Relaxed structures: Hf2ZrGeO8

In Hf2ZrGeO8, every Ge atom was replaced by Si or Ti. Each began in the structure of Hf2ZrGeO8, and the atoms and the lattice relaxed within its symmetry.

Hf2ZrGeO8 (I-42m), relaxed in HSE06 (our DFT code):
{"group": "I-42m", "cell": {"a": 4.989, "c": 10.437}, "sites": [["Ge", "2b", 0, 0, 0.5], ["Hf", "4d", 0, 0.5, 0.25], ["O", "8i", 0.1971, 0.1971, 0.8403], ["O", "8i", 0.2135, 0.2135, 0.5894], ["Zr", "2a", 0, 0, 0]]}

Hf2ZrGeO8 (I-42m), relaxed in r2SCAN (our DFT code):
{"group": "I-42m", "cell": {"a": 4.993, "c": 10.471}, "sites": [["Ge", "2b", 0, 0, 0.5], ["Hf", "4d", 0, 0.5, 0.25], ["O", "8i", 0.1974, 0.1974, 0.8396], ["O", "8i", 0.2137, 0.2137, 0.5892], ["Zr", "2a", 0, 0, 0]]}

Hf2ZrSiO8 (I-42m), relaxed in HSE06 (our DFT code):
{"group": "I-42m", "cell": {"a": 4.941, "c": 10.401}, "sites": [["Hf", "4d", 0, 0.5, 0.25], ["O", "8i", 0.1903, 0.1903, 0.8387], ["O", "8i", 0.2015, 0.2015, 0.5845], ["Si", "2b", 0, 0, 0.5], ["Zr", "2a", 0, 0, 0]]}

Hf2ZrSiO8 (I-42m), relaxed in r2SCAN (our DFT code):
{"group": "I-42m", "cell": {"a": 4.944, "c": 10.434}, "sites": [["Hf", "4d", 0, 0.5, 0.25], ["O", "8i", 0.1905, 0.1905, 0.8381], ["O", "8i", 0.2015, 0.2015, 0.5843], ["Si", "2b", 0, 0, 0.5], ["Zr", "2a", 0, 0, 0]]}

Hf2ZrTiO8 (I-42m), relaxed in HSE06 (our DFT code):
{"group": "I-42m", "cell": {"a": 5.014, "c": 10.408}, "sites": [["Hf", "4d", 0, 0.5, 0.25], ["O", "8i", 0.2076, 0.2076, 0.8428], ["O", "8i", 0.2219, 0.2219, 0.592], ["Ti", "2b", 0, 0, 0.5], ["Zr", "2a", 0, 0, 0]]}

Hf2ZrTiO8 (I-42m), relaxed in r2SCAN (our DFT code):
{"group": "I-42m", "cell": {"a": 5.02, "c": 10.437}, "sites": [["Hf", "4d", 0, 0.5, 0.25], ["O", "8i", 0.209, 0.209, 0.8423], ["O", "8i", 0.2228, 0.2228, 0.592], ["Ti", "2b", 0, 0, 0.5], ["Zr", "2a", 0, 0, 0]]}

Hf2ZrSiO8 (I-42m), held on the lattice of Hf2ZrGeO8, relaxed in HSE06 (our DFT code):
{"group": "I-42m", "cell": {"a": 4.989, "c": 10.437}, "sites": [["Hf", "4d", 0, 0.5, 0.25], ["O", "8i", 0.1895, 0.1895, 0.8379], ["O", "8i", 0.201, 0.201, 0.5838], ["Si", "2b", 0, 0, 0.5], ["Zr", "2a", 0, 0, 0]]}

Hf2ZrSiO8 (I-42m), held on the lattice of Hf2ZrGeO8, relaxed in PBEsol (VASP):
{"group": "I-42m", "cell": {"a": 4.973, "c": 10.389}, "sites": [["Hf", "4d", 0, 0.5, 0.25], ["O", "8i", 0.1914, 0.1914, 0.8381], ["O", "8i", 0.2028, 0.2028, 0.5853], ["Si", "2b", 0, 0, 0.5], ["Zr", "2a", 0, 0, 0]]}

Hf2ZrSiO8 (I-42m), held on the lattice of Hf2ZrGeO8, relaxed in r2SCAN (our DFT code):
{"group": "I-42m", "cell": {"a": 4.993, "c": 10.471}, "sites": [["Hf", "4d", 0, 0.5, 0.25], ["O", "8i", 0.1898, 0.1898, 0.8372], ["O", "8i", 0.2011, 0.2011, 0.5836], ["Si", "2b", 0, 0, 0.5], ["Zr", "2a", 0, 0, 0]]}
